Relaxed structures from a DFT study of the Si adatom on Nb/Si-terminated C40 NbSi2(11-20)

They can include metastable forms and reference structures, such as a clean host or a free molecule. Learned potentials proposed many of the starting structures, and made any amorphous part.

A slab (Nb24Si49), relaxed in r2SCAN with the first 24 atoms held:
73
Lattice="6.5819 -8.3039 0 6.5819 8.3039 0 0 0 23" pbc="T T F"
Si 5.485 -5.468 6.5
Si 5.485 -2.836 6.5
Nb 5.485 0 6.5
Nb 12.067 0 6.5
Si 5.485 2.836 6.5
Si 5.485 5.468 6.5
Si 7.679 -3.494 7.64
Si 3.291 3.494 7.64
Si 9.873 3.494 7.64
Si 7.679 4.81 7.64
Nb 7.679 -6.228 7.699
Nb 3.291 -2.076 7.699
Nb 9.873 -2.076 7.699
Nb 7.679 2.076 7.699
Si 1.097 -0.658 7.757
Si 7.679 -0.658 7.757
Si 3.291 0.658 7.757
Si 9.873 0.658 7.757
Nb 5.485 -4.152 8.897
Si 5.485 -1.316 8.897
Si 12.067 -1.316 8.897
Si 5.485 1.316 8.897
Si 12.067 1.316 8.897
Nb 5.485 4.152 8.897
Si 3.287 -0.666 9.977
Si 9.875 -0.662 9.988
Si 1.091 0.662 9.983
Si 7.676 0.662 9.984
Si 7.694 -4.82 10.084
Si 3.279 -3.487 10.091
Si 9.858 -3.485 10.089
Nb 7.676 -2.078 10.093
Nb 3.297 2.08 10.096
Nb 9.876 2.078 10.098
Si 7.698 3.489 10.082
Nb 7.672 6.226 10.09
Si 5.479 -5.462 11.318
Si 5.498 -2.849 11.32
Nb 5.483 -0.024 11.288
Nb 12.062 0 11.327
Si 5.491 2.87 11.29
Si 5.489 5.469 11.315
Si 7.702 -3.498 12.422
Si 3.292 3.491 12.437
Si 9.876 3.504 12.428
Si 7.687 4.813 12.41
Nb 7.691 -6.235 12.456
Nb 3.275 -2.077 12.461
Nb 9.858 -2.062 12.464
Si 1.086 -0.666 12.538
Si 7.666 -0.653 12.541
Si 3.257 0.642 12.51
Si 9.871 0.67 12.543
Nb 7.696 2.09 12.473
Si 5.431 1.331 13.497
Nb 5.508 -4.153 13.684
Nb 5.505 4.144 13.707
Si 5.527 -6.923 13.755
Si 5.447 -1.413 13.777
Si 12.033 -1.395 13.768
Nb 7.735 -2.085 14.741
Nb 7.754 6.226 14.738
Si 9.834 -3.465 14.829
Si 3.308 -0.625 14.778
Si 9.881 -0.591 14.788
Si 1.132 0.609 14.769
Si 7.649 0.642 14.798
Nb 3.328 2.073 14.778
Nb 9.853 2.089 14.754
Si 7.739 -4.838 14.855
Si 3.308 -3.446 14.861
Si 7.741 3.499 14.868
Si 5.787 2.071 15.71

A slab (Nb24Si49), relaxed in r2SCAN with the first 24 atoms held:
73
Lattice="6.5819 -8.3039 0 6.5819 8.3039 0 0 0 23" pbc="T T F"
Si 5.485 -5.468 6.5
Si 5.485 -2.836 6.5
Nb 5.485 0 6.5
Nb 12.067 0 6.5
Si 5.485 2.836 6.5
Si 5.485 5.468 6.5
Si 7.679 -3.494 7.64
Si 3.291 3.494 7.64
Si 9.873 3.494 7.64
Si 7.679 4.81 7.64
Nb 7.679 -6.228 7.699
Nb 3.291 -2.076 7.699
Nb 9.873 -2.076 7.699
Nb 7.679 2.076 7.699
Si 1.097 -0.658 7.757
Si 7.679 -0.658 7.757
Si 3.291 0.658 7.757
Si 9.873 0.658 7.757
Nb 5.485 -4.152 8.897
Si 5.485 -1.316 8.897
Si 12.067 -1.316 8.897
Si 5.485 1.316 8.897
Si 12.067 1.316 8.897
Nb 5.485 4.152 8.897
Si 3.295 -0.659 9.984
Si 9.879 -0.664 9.979
Si 1.093 0.659 9.984
Si 7.673 0.664 9.979
Si 7.691 -4.814 10.093
Si 3.279 -3.489 10.093
Si 9.855 -3.488 10.075
Nb 7.676 -2.077 10.095
Nb 3.292 2.08 10.086
Nb 9.875 2.077 10.095
Si 7.696 3.488 10.075
Nb 7.678 6.224 10.086
Si 5.473 -5.456 11.329
Si 5.497 -2.847 11.329
Nb 5.486 -0.004 11.322
Nb 12.066 0.004 11.322
Si 5.478 2.848 11.308
Si 5.492 5.456 11.308
Si 7.684 -3.496 12.442
Nb 9.859 -2.075 12.45
Nb 7.693 2.075 12.45
Si 3.276 3.501 12.411
Si 9.868 3.496 12.442
Si 7.694 4.803 12.41
Nb 7.693 -6.23 12.47
Nb 3.277 -2.074 12.47
Si 7.682 -0.684 12.521
Si 1.107 -0.649 12.526
Si 3.281 0.649 12.526
Si 9.869 0.683 12.521
Nb 5.485 -4.152 13.692
Si 5.457 1.41 13.706
Nb 5.485 4.152 13.66
Si 5.513 6.894 13.707
Si 5.502 -6.9 13.764
Si 5.468 -1.404 13.765
Si 10.029 -0.617 14.629
Si 7.523 0.616 14.63
Nb 3.204 2.086 14.744
Nb 7.766 6.218 14.744
Si 9.838 -3.522 14.823
Nb 7.791 -2.017 14.817
Si 3.303 -0.601 14.763
Si 1.085 0.602 14.763
Nb 9.761 2.017 14.817
Si 7.714 3.522 14.823
Si 7.693 -4.798 14.859
Si 3.277 -3.506 14.86
Si 8.776 0 16.488

A slab (Nb24Si49), relaxed in r2SCAN with the first 24 atoms held:
73
Lattice="6.5819 -8.3039 0 6.5819 8.3039 0 0 0 23" pbc="T T F"
Si 5.485 -5.468 6.5
Si 5.485 -2.836 6.5
Nb 5.485 0 6.5
Nb 12.067 0 6.5
Si 5.485 2.836 6.5
Si 5.485 5.468 6.5
Si 7.679 -3.494 7.64
Si 3.291 3.494 7.64
Si 9.873 3.494 7.64
Si 7.679 4.81 7.64
Nb 7.679 -6.228 7.699
Nb 3.291 -2.076 7.699
Nb 9.873 -2.076 7.699
Nb 7.679 2.076 7.699
Si 1.097 -0.658 7.757
Si 7.679 -0.658 7.757
Si 3.291 0.658 7.757
Si 9.873 0.658 7.757
Nb 5.485 -4.152 8.897
Si 5.485 -1.316 8.897
Si 12.067 -1.316 8.897
Si 5.485 1.316 8.897
Si 12.067 1.316 8.897
Nb 5.485 4.152 8.897
Si 3.297 -0.66 9.985
Si 9.877 -0.658 9.982
Si 1.093 0.661 9.985
Si 7.677 0.662 9.984
Si 7.695 -4.813 10.096
Si 3.273 -3.484 10.076
Si 9.859 -3.483 10.091
Nb 7.677 -2.075 10.095
Nb 3.292 2.082 10.092
Nb 9.872 2.083 10.078
Si 7.689 3.489 10.086
Nb 7.675 6.227 10.089
Si 5.484 -5.487 11.283
Si 5.501 -2.85 11.301
Nb 5.49 0.006 11.315
Nb 12.07 -0.012 11.316
Si 5.47 2.845 11.325
Si 5.495 5.459 11.321
Si 3.272 3.509 12.422
Si 9.852 3.492 12.391
Si 7.692 4.814 12.432
Nb 7.683 -6.22 12.485
Si 7.671 -3.479 12.47
Nb 3.3 -2.077 12.459
Nb 9.863 -2.062 12.453
Si 1.11 -0.665 12.532
Si 7.685 -0.647 12.525
Si 3.287 0.664 12.528
Si 9.867 0.657 12.528
Nb 7.693 2.082 12.453
Nb 5.452 -4.209 13.669
Si 12.038 -1.392 13.746
Si 5.481 -1.349 13.709
Si 12.087 1.344 13.704
Nb 5.484 4.152 13.684
Si 5.523 1.39 13.768
Si 3.305 -0.614 14.748
Si 1.104 0.59 14.746
Nb 3.222 2.078 14.748
Nb 9.842 2.097 14.733
Si 3.259 -3.454 14.823
Si 9.835 -3.457 14.829
Nb 7.719 -2.054 14.786
Si 9.895 -0.582 14.77
Si 7.702 0.651 14.766
Nb 7.741 6.231 14.763
Si 7.715 -4.795 14.924
Si 7.707 3.459 14.852
Si 6.051 -3.516 16.148

A slab (Nb24Si49), relaxed in r2SCAN with the first 24 atoms held:
73
Lattice="6.5819 -8.3039 0 6.5819 8.3039 0 0 0 23" pbc="T T F"
Si 5.485 -5.468 6.5
Si 5.485 -2.836 6.5
Nb 5.485 0 6.5
Nb 12.067 0 6.5
Si 5.485 2.836 6.5
Si 5.485 5.468 6.5
Si 7.679 -3.494 7.64
Si 3.291 3.494 7.64
Si 9.873 3.494 7.64
Si 7.679 4.81 7.64
Nb 7.679 -6.228 7.699
Nb 3.291 -2.076 7.699
Nb 9.873 -2.076 7.699
Nb 7.679 2.076 7.699
Si 1.097 -0.658 7.757
Si 7.679 -0.658 7.757
Si 3.291 0.658 7.757
Si 9.873 0.658 7.757
Nb 5.485 -4.152 8.897
Si 5.485 -1.316 8.897
Si 12.067 -1.316 8.897
Si 5.485 1.316 8.897
Si 12.067 1.316 8.897
Nb 5.485 4.152 8.897
Si 3.289 -0.663 9.978
Si 9.878 -0.66 9.989
Si 1.092 0.66 9.989
Si 7.681 0.663 9.978
Si 7.693 -4.821 10.09
Si 3.272 -3.488 10.083
Si 9.859 -3.483 10.09
Nb 7.676 -2.078 10.097
Nb 3.294 2.079 10.097
Nb 9.882 2.076 10.092
Si 7.697 3.488 10.083
Nb 7.67 6.228 10.092
Si 5.48 -5.467 11.329
Si 5.492 -2.866 11.292
Nb 5.485 0 11.269
Nb 12.067 0 11.343
Si 5.478 2.867 11.292
Si 5.49 5.467 11.329
Si 7.689 -3.5 12.427
Nb 3.287 -2.081 12.448
Nb 7.683 2.081 12.448
Si 3.281 3.5 12.427
Si 9.866 3.493 12.422
Si 7.685 4.811 12.422
Nb 7.708 -6.242 12.482
Nb 9.843 -2.061 12.482
Si 7.652 -0.657 12.536
Si 3.317 0.657 12.535
Si 1.104 -0.67 12.553
Si 9.866 0.67 12.553
Nb 5.491 -4.152 13.681
Si 5.458 -1.412 13.656
Si 5.512 1.412 13.656
Nb 5.479 4.151 13.681
Si 5.528 -6.939 13.778
Si 12.024 -1.364 13.778
Si 3.247 -0.663 14.741
Si 7.723 0.663 14.741
Si 7.735 -4.828 14.845
Si 3.259 -3.474 14.843
Si 9.816 -3.476 14.845
Nb 7.674 -2.07 14.775
Si 9.853 -0.62 14.814
Si 1.117 0.621 14.814
Nb 3.296 2.071 14.775
Nb 9.826 2.096 14.751
Si 7.711 3.474 14.843
Nb 7.726 6.208 14.751
Si 5.485 0 15.668

A slab (Nb24Si49), relaxed in r2SCAN with the first 24 atoms held:
73
Lattice="6.5819 -8.3039 0 6.5819 8.3039 0 0 0 23" pbc="T T F"
Si 5.485 -5.468 6.5
Si 5.485 -2.836 6.5
Nb 5.485 0 6.5
Nb 12.067 0 6.5
Si 5.485 2.836 6.5
Si 5.485 5.468 6.5
Si 7.679 -3.494 7.64
Si 3.291 3.494 7.64
Si 9.873 3.494 7.64
Si 7.679 4.81 7.64
Nb 7.679 -6.228 7.699
Nb 3.291 -2.076 7.699
Nb 9.873 -2.076 7.699
Nb 7.679 2.076 7.699
Si 1.097 -0.658 7.757
Si 7.679 -0.658 7.757
Si 3.291 0.658 7.757
Si 9.873 0.658 7.757
Nb 5.485 -4.152 8.897
Si 5.485 -1.316 8.897
Si 12.067 -1.316 8.897
Si 5.485 1.316 8.897
Si 12.067 1.316 8.897
Nb 5.485 4.152 8.897
Si 3.293 -0.661 9.984
Si 9.875 -0.659 9.985
Si 1.092 0.659 9.984
Si 7.675 0.664 9.985
Si 7.692 -4.819 10.079
Si 3.28 -3.49 10.089
Si 9.857 -3.49 10.085
Nb 7.676 -2.078 10.083
Nb 3.295 2.08 10.09
Nb 9.877 2.074 10.095
Si 7.695 3.482 10.087
Nb 7.677 6.222 10.087
Si 5.469 -5.461 11.328
Si 5.495 -2.842 11.311
Nb 5.485 -0.001 11.311
Nb 12.065 0.005 11.319
Si 5.484 2.84 11.323
Si 5.497 5.469 11.319
Nb 7.695 -6.234 12.447
Si 7.689 -3.511 12.402
Si 3.286 3.495 12.422
Si 9.866 3.513 12.409
Si 7.684 4.812 12.416
Nb 3.273 -2.07 12.454
Nb 9.852 -2.077 12.462
Si 1.094 -0.653 12.533
Si 7.673 -0.672 12.51
Si 9.86 0.633 12.532
Si 3.293 0.665 12.528
Nb 7.701 2.076 12.502
Nb 5.497 -4.131 13.674
Si 5.455 -1.36 13.739
Si 5.514 1.384 13.731
Nb 5.482 4.152 13.681
Si 5.534 -6.891 13.761
Si 12.026 -1.386 13.76
Nb 7.711 -2.125 14.72
Si 3.28 -0.607 14.748
Nb 7.737 6.238 14.737
Si 7.724 -4.846 14.833
Si 3.272 -3.483 14.829
Si 9.844 -3.471 14.847
Si 9.842 -0.624 14.764
Si 7.585 0.531 14.847
Si 1.101 0.631 14.752
Nb 3.246 2.075 14.754
Nb 9.81 2.069 14.752
Si 7.696 3.533 14.922
Si 8.154 1.896 16.693

A slab (Nb24Si49), relaxed in r2SCAN with the first 24 atoms held:
73
Lattice="6.5819 -8.3039 0 6.5819 8.3039 0 0 0 23" pbc="T T F"
Si 5.485 -5.468 6.5
Si 5.485 -2.836 6.5
Nb 5.485 0 6.5
Nb 12.067 0 6.5
Si 5.485 2.836 6.5
Si 5.485 5.468 6.5
Si 7.679 -3.494 7.64
Si 3.291 3.494 7.64
Si 9.873 3.494 7.64
Si 7.679 4.81 7.64
Nb 7.679 -6.228 7.699
Nb 3.291 -2.076 7.699
Nb 9.873 -2.076 7.699
Nb 7.679 2.076 7.699
Si 1.097 -0.658 7.757
Si 7.679 -0.658 7.757
Si 3.291 0.658 7.757
Si 9.873 0.658 7.757
Nb 5.485 -4.152 8.897
Si 5.485 -1.316 8.897
Si 12.067 -1.316 8.897
Si 5.485 1.316 8.897
Si 12.067 1.316 8.897
Nb 5.485 4.152 8.897
Si 3.292 -0.658 9.976
Si 9.883 -0.656 9.99
Si 1.087 0.656 9.99
Si 7.678 0.658 9.976
Si 7.692 -4.818 10.086
Si 3.277 -3.486 10.08
Si 9.86 -3.486 10.086
Nb 7.68 -2.078 10.083
Nb 3.289 2.078 10.083
Nb 9.874 2.078 10.096
Si 7.693 3.486 10.08
Nb 7.678 6.226 10.095
Si 5.477 -5.467 11.313
Si 5.497 -2.848 11.307
Nb 5.485 0 11.306
Nb 12.067 0 11.339
Si 5.473 2.848 11.307
Si 5.493 5.467 11.313
Si 7.706 -3.493 12.405
Nb 3.269 -2.068 12.445
Nb 7.701 2.068 12.445
Si 3.264 3.493 12.405
Si 9.868 3.5 12.441
Si 7.684 4.804 12.441
Nb 7.688 -6.244 12.477
Nb 9.863 -2.06 12.478
Si 7.684 -0.663 12.505
Si 3.286 0.663 12.505
Si 1.1 -0.66 12.558
Si 9.87 0.66 12.558
Nb 5.541 -4.154 13.649
Nb 5.429 4.154 13.649
Si 5.47 -1.389 13.722
Si 5.5 1.389 13.722
Si 5.482 -6.907 13.775
Si 5.488 6.906 13.775
Nb 7.745 -2.072 14.733
Si 3.315 -0.566 14.735
Si 7.655 0.566 14.735
Nb 3.225 2.072 14.734
Si 3.518 -3.28 14.808
Si 9.896 -0.575 14.779
Si 1.073 0.576 14.779
Nb 9.744 2.148 14.825
Si 7.452 3.28 14.808
Nb 7.808 6.156 14.825
Si 7.723 -4.812 14.859
Si 9.829 -3.492 14.859
Si 8.776 4.152 16.509
